Relaxed surfaces of MgAuSn (F-43m)

Miller indices refer to the conventional cell with roughly a = 6.4 Å. A slab's termination, or an adsorbate's site, needn't be the most stable one. Unless it was free, the lattice is the bulk crystal's, which may come from another functional.

A (111) slab (2 Au, 2 Mg and 2 Sn atoms), relaxed in RPBE with the first 3 atoms held:
6
Lattice="4.6524 0 0 -2.3262 4.0291 0 0 0 20.018" pbc="T T F"
Mg 0 2.686 6.192
Au 2.326 1.343 6.86
Sn 0 0 7.809
Mg 2.326 1.343 9.776
Au 0 0 10.685
Sn 0 2.686 11.699

A (111) slab with Cl added as an adsorbate (6 Au, 1 Cl, 6 Mg and 6 Sn atoms), relaxed in RPBE with the first 9 atoms held:
19
Lattice="0 8.0582 0 -6.9786 4.0291 0 0 0 20.018" pbc="T T F"
Sn -4.652 2.686 5.85
Sn 0 2.686 5.85
Sn -2.326 6.715 5.85
Au 0 0 6.86
Au -2.326 4.029 6.86
Au -4.652 8.058 6.86
Mg -2.326 1.343 7.809
Mg -4.652 5.372 7.809
Mg 0 5.372 7.809
Sn 0 0.043 9.778
Sn -2.289 4.008 9.777
Sn -4.69 8.037 9.778
Au -4.638 5.364 10.645
Au 0 5.389 10.644
Au -2.341 9.393 10.644
Mg -4.652 2.686 11.378
Mg -2.326 6.715 11.378
Mg 0 2.686 11.768
Cl -0.007 2.69 14.024

A (111) slab with Cl added as an adsorbate (6 Au, 1 Cl, 6 Mg and 6 Sn atoms), relaxed in RPBE with the first 9 atoms held:
19
Lattice="0 8.0582 0 -6.9786 4.0291 0 0 0 20.018" pbc="T T F"
Sn -4.652 2.686 5.85
Sn 0 2.686 5.85
Sn -2.326 6.715 5.85
Au 0 0 6.86
Au -2.326 4.029 6.86
Au -4.652 8.058 6.86
Mg -2.326 1.343 7.809
Mg -4.652 5.372 7.809
Mg 0 5.372 7.809
Sn -0.004 0.003 9.694
Sn -2.334 4.14 9.82
Sn -4.753 8.01 9.82
Au -2.438 1.408 10.47
Au -0.044 5.341 10.784
Au -4.648 5.426 10.784
Mg -4.727 2.729 11.324
Mg -0.133 2.437 11.695
Mg -2.177 6.954 11.695
Cl -1.21 0.699 13.349

A (111) slab (6 Au, 6 Mg and 6 Sn atoms), relaxed in RPBE with the first 9 atoms held:
18
Lattice="0 8.0582 0 -6.9786 4.0291 0 0 0 20.018" pbc="T T F"
Sn -4.652 2.686 5.85
Sn 0 2.686 5.85
Sn -2.326 6.715 5.85
Au 0 0 6.86
Au -2.326 4.029 6.86
Au -4.652 8.058 6.86
Mg -2.326 1.343 7.809
Mg -4.652 5.372 7.809
Mg 0 5.372 7.809
Sn 0 0 9.762
Sn -2.326 4.029 9.762
Sn -4.653 8.058 9.762
Au -2.326 1.343 10.697
Au -4.653 5.372 10.697
Au 0 5.372 10.697
Mg -4.652 2.686 11.348
Mg -2.326 6.715 11.348
Mg 0 2.686 11.351
